Relaxed crystal structures

N2S3O2 (C2/c), relaxed in r2SCAN+rVV10:
{"group": "C2/c", "cell": {"a": 16.301, "b": 4.502, "c": 6.375, "beta": 97.16}, "sites": [["N", "8f", 0.0703, 0.1387, 0.1924], ["S", "4e", 0, 0.3746, 0.25], ["S", "8f", 0.1552, 0.2304, 0.1299], ["O", "8f", 0.1721, 0.4493, 0.6215]]}

Nb2O2F3 (C2/c), relaxed in r2SCAN+rVV10:
{"group": "C2/c", "cell": {"a": 12.951, "b": 5.162, "c": 5.703, "beta": 110.69}, "sites": [["Nb", "8f", 0.1592, 0.2452, 0.3124], ["O", "8f", 0.2007, 0.042, 0.641], ["F", "4e", 0, 0.1035, 0.25], ["F", "8f", 0.1015, 0.4479, 0.9662]]}

Sn3O2Br2 (P21/m), relaxed in r2SCAN+rVV10:
{"group": "P2_1/m", "cell": {"a": 6.984, "b": 4.07, "c": 25.142, "beta": 89.67}, "sites": [["Sn", "2e", 0.3732, 0.75, 0.0508], ["Sn", "2e", 0.8747, 0.75, 0.0515], ["Sn", "2e", 0.1238, 0.25, 0.143], ["Sn", "2e", 0.6204, 0.25, 0.1426], ["Sn", "2e", 0.7689, 0.25, 0.3327], ["Sn", "2e", 0.2283, 0.75, 0.3775], ["O", "2e", 0.3723, 0.25, 0.0905], ["O", "2e", 0.874, 0.25, 0.0919], ["O", "2e", 0.1236, 0.75, 0.103], ["O", "2e", 0.6222, 0.75, 0.1022], ["Br", "2e", 0.4076, 0.25, 0.2952], ["Br", "2e", 0.8608, 0.75, 0.2591], ["Br", "2e", 0.1441, 0.25, 0.4513], ["Br", "2e", 0.5894, 0.75, 0.415]]}

Sn3O2I2 (Pnma), relaxed in r2SCAN+rVV10:
{"group": "Pnma", "cell": {"a": 12.725, "b": 5.789, "c": 10.219}, "sites": [["Sn", "4c", 0.053, 0.25, 0.233], ["Sn", "4c", 0.0726, 0.25, 0.5716], ["Sn", "4c", 0.304, 0.25, 0.8694], ["O", "8d", 0.0722, 0.0037, 0.3995], ["I", "4c", 0.3053, 0.25, 0.2094], ["I", "4c", 0.3885, 0.25, 0.5845]]}

Sn3O2Br2 (Cmcm), relaxed in r2SCAN+rVV10:
{"group": "Cmcm", "cell": {"a": 21.366, "b": 5.724, "c": 5.575}, "sites": [["Sn", "4c", 0, 0.2013, 0.25], ["Sn", "8g", 0.1224, 0.7984, 0.25], ["O", "8e", 0.061, 0, 0], ["Br", "8g", 0.1914, 0.1979, 0.25]]}

Sn3O2F2 (C2/c), relaxed in r2SCAN+rVV10:
{"group": "C2/c", "cell": {"a": 18.254, "b": 4.973, "c": 5.35, "beta": 90.86}, "sites": [["Sn", "4e", 0, 0.2302, 0.25], ["Sn", "8f", 0.1461, 0.7656, 0.2857], ["O", "8f", 0.0726, -0.006, 0.0022], ["F", "8f", 0.2055, 0.0975, 0.1567]]}

Sn3O2F2 (Pbcn), relaxed in r2SCAN+rVV10:
{"group": "Pbcn", "cell": {"a": 18.149, "b": 4.988, "c": 5.343}, "sites": [["Sn", "4c", 0, 0.2299, 0.25], ["Sn", "8d", 0.1465, 0.7665, 0.287], ["O", "8d", 0.073, 0.9875, 1.0078], ["F", "8d", 0.2066, 0.097, 0.1555]]}

Sn3O2F2 (Pnma), relaxed in r2SCAN+rVV10:
{"group": "Pnma", "cell": {"a": 5.355, "b": 18.225, "c": 4.974}, "sites": [["Sn", "4c", 0.2567, 0.25, 0.4803], ["Sn", "8d", 0.292, 0.3958, 0.0156], ["O", "8d", 0.0079, 0.3228, 0.2349], ["F", "8d", 0.1589, 0.4557, 0.345]]}

Sn3O2F2 (Cmc21), relaxed in r2SCAN+rVV10:
{"group": "Cmc2_1", "cell": {"a": 18.1, "b": 4.991, "c": 5.346}, "sites": [["Sn", "4a", 0, 0.2302, 0.2567], ["Sn", "8b", 0.1465, 0.7661, 0.294], ["O", "8b", 0.0733, 0.9802, 0.01], ["F", "8b", 0.207, 0.0943, 0.1607]]}

Sn3O2F2 (P21/m), relaxed in r2SCAN+rVV10:
{"group": "P2_1/m", "cell": {"a": 4.824, "b": 4.007, "c": 12.488, "beta": 95.6}, "sites": [["Sn", "2e", 0.157, 0.25, 0.1232], ["Sn", "2e", 0.2123, 0.25, 0.4226], ["Sn", "2e", 0.2964, 0.25, 0.7129], ["O", "2e", 0.0036, 0.25, 0.5717], ["O", "2e", 0.9207, 0.25, 0.2811], ["F", "2e", 0.0453, 0.25, 0.8469], ["F", "2e", 0.7994, 0.25, 0.0209]]}

Sn3O2F2 (Cmc21), relaxed in r2SCAN:
{"group": "Cmc2_1", "cell": {"a": 18.386, "b": 5.189, "c": 5.375}, "sites": [["Sn", "4a", 0, 0.2213, 0.2567], ["Sn", "8b", 0.1453, 0.7775, 0.294], ["O", "8b", 0.0724, 0.9827, 0.0087], ["F", "8b", 0.204, 0.0944, 0.1613]]}

Sn3O2F2 (P21/c), relaxed in r2SCAN+rVV10:
{"group": "P2_1/c", "cell": {"a": 9.42, "b": 5.346, "c": 10.024, "beta": 105.33}, "sites": [["Sn", "4e", 0.0001, 0.2453, 0.3647], ["Sn", "4e", 0.2918, 0.2697, 0.2064], ["Sn", "4e", 0.706, 0.2706, 0.0611], ["O", "4e", 0.1466, 0.9925, 0.2814], ["O", "4e", 0.8549, 0.9932, 0.2097], ["F", "4e", 0.4098, 0.1467, 0.4023], ["F", "4e", 0.5859, 0.1431, 0.1958]]}

Sn3O2F2 (Fdd2), relaxed in r2SCAN+rVV10:
{"group": "Fdd2", "cell": {"a": 11.174, "b": 35.847, "c": 5.332}, "sites": [["Sn", "16b", 0.3418, 0.9847, 0.7433], ["Sn", "16b", 0.272, 0.0815, 0.7129], ["Sn", "16b", 0.0499, 0.9494, 0.7168], ["O", "16b", 0.3024, 0.0332, 0.9959], ["O", "16b", 0.1882, 0.9679, 0.9956], ["F", "16b", 0.4471, 0.0859, 0.854], ["F", "16b", 0.1309, 0.9011, 0.8484]]}

Ba3Ag2O2 (Pnma), relaxed in r2SCAN+rVV10:
{"group": "Pnma", "cell": {"a": 11.191, "b": 6.178, "c": 12.387}, "sites": [["Ba", "4c", 0.9464, 0.25, 0.0904], ["Ba", "4c", 0.2896, 0.25, 0.0336], ["Ba", "4c", 0.8351, 0.25, 0.7976], ["O", "8d", 0.1268, 0.0008, 0.0612], ["Ag", "4c", 0.5515, 0.25, 0.8916], ["Ag", "4c", 0.0912, 0.25, 0.3812]]}

Sn3O2Br2 (C2/m), relaxed in r2SCAN+rVV10:
{"group": "C2/m", "cell": {"a": 11.639, "b": 5.563, "c": 10.528, "beta": 97.88}, "sites": [["Sn", "4i", 0.3383, 0.5, 0.9603], ["Sn", "4i", 0.2778, 0.5, 0.2788], ["Sn", "4i", 0.054, 0.5, 0.8098], ["O", "8j", 0.306, 0.2493, 0.1193], ["Br", "4i", 0.516, 0.5, 0.3257], ["Br", "4i", 0.1543, 0.5, 0.5925]]}
